Relaxed structures: Fm-3m HfN(100) on Fm-3m NaF(100)

1 cell of HfN(100) on 1 of NaF(100), with [01-1] along [011]; the film is strained by +0.7% and +0.7% in the plane and +0.0% along its normal. The learned potential PET-MAD placed the film on the substrate, for up to three pairs of terminations. DFT then relaxed up to 6 Å on each side of the interface, with the rest of the substrate held and the rest of the film rigid, and the same atoms of each slab alone.

The interface (8 F, 6 Hf, 6 N and 8 Na atoms), relaxed in r2SCAN+rVV10:
28
Lattice="3.2144 0 0 0 3.2144 0 0 0 43.2" pbc="T T F"
Na 1.608 1.604 6.732
F 0.002 3.213 6.696
Na 0.006 0.003 9.007
F 1.615 1.611 9.013
F 0 0 11.301
Na 1.607 1.607 11.301
Na 0 0 13.574
F 1.607 1.607 13.574
F 0 0 15.847
Na 1.607 1.607 15.847
Na 0.008 3.213 18.138
F 1.615 1.607 18.155
F 0.016 0 20.447
Na 1.623 1.607 20.445
Na 0.024 0 22.727
F 1.632 1.607 22.781
N 0.028 0 25.076
Hf 1.635 1.607 25.24
Hf 0.029 0 27.415
N 1.637 1.607 27.361
Hf 1.637 1.607 29.576
N 0.03 0 29.672
Hf 0.031 0 31.861
N 1.638 1.607 31.861
Hf 1.641 1.606 34.108
N 0.035 3.214 34.131
Hf 0.036 3.214 36.262
N 1.645 1.607 36.457

The strained slab of Fm-3m HfN(100) alone (6 Hf and 6 N atoms), relaxed in r2SCAN+rVV10:
12
Lattice="3.2144 0 0 0 3.2144 0 0 0 25.6" pbc="T T F"
N 0.027 0.005 7.139
Hf 1.634 1.612 7.315
N 1.634 1.612 9.397
Hf 0.027 0.005 9.502
Hf 1.635 1.613 11.637
N 0.027 0.006 11.742
Hf 0.027 0.006 13.921
N 1.634 1.613 13.921
N 0.031 0.005 16.191
Hf 1.637 1.612 16.167
Hf 0.032 0.005 18.322
N 1.641 1.612 18.516
